Relaxed crystal structures

CdBe4Te5 (I-4m2), relaxed in HSE06:
{"group": "I-4m2", "cell": {"a": 4.076, "c": 29.643}, "sites": [["Cd", "2a", 0, 0, 0], ["Be", "4e", 0, 0, 0.2033], ["Be", "4e", 0, 0, 0.3902], ["Te", "2c", 0, 0.5, 0.25], ["Te", "4f", 0, 0.5, 0.064], ["Te", "4f", 0, 0.5, 0.6566]]}

CdBe4Te5 (I-4), relaxed in HSE06:
{"group": "I-4", "cell": {"a": 9.162, "c": 5.831}, "sites": [["Cd", "2a", 0, 0, 0], ["Be", "8g", 0.1934, 0.4007, 1.0021], ["Te", "8g", 0.1113, 0.2185, 0.2819], ["Te", "2d", 0, 0.5, 0.75]]}

MgBeTe2 (I-42d), relaxed in HSE06:
{"group": "I-42d", "cell": {"a": 6.137, "c": 11.698}, "sites": [["Mg", "4a", 0, 0, 0], ["Be", "4b", 0, 0, 0.5], ["Te", "8d", 0.2956, 0.25, 0.125]]}

ZnBe2Te3 (Cc), relaxed in HSE06:
{"group": "Cc", "cell": {"a": 7.095, "b": 12.321, "c": 7.083, "beta": 109.13}, "sites": [["Zn", "4a", 0, 0.0859, 0], ["Be", "4a", 0.0001, 0.4168, 0.0013], ["Be", "4a", 0.0015, 0.2543, 0.5019], ["Te", "4a", 0.1063, 0.4183, 0.3685], ["Te", "4a", 0.1339, 0.2611, 0.8702], ["Te", "4a", 0.1383, 0.0944, 0.3917]]}

CuBe2GaTe4 (I-42m), relaxed in HSE06:
{"group": "I-42m", "cell": {"a": 5.835, "c": 11.696}, "sites": [["Cu", "2a", 0, 0, 0], ["Be", "4d", 0, 0.5, 0.25], ["Ga", "2b", 0, 0, 0.5], ["Te", "8i", 0.2459, 0.2459, 0.1344]]}

CuBe2GaTe4 (I-4), relaxed in HSE06:
{"group": "I-4", "cell": {"a": 5.841, "c": 11.628}, "sites": [["Be", "2a", 0, 0, 0], ["Be", "2c", 0, 0.5, 0.25], ["Cu", "2d", 0, 0.5, 0.75], ["Ga", "2b", 0, 0, 0.5], ["Te", "8g", 0.2267, 0.2461, 0.128]]}
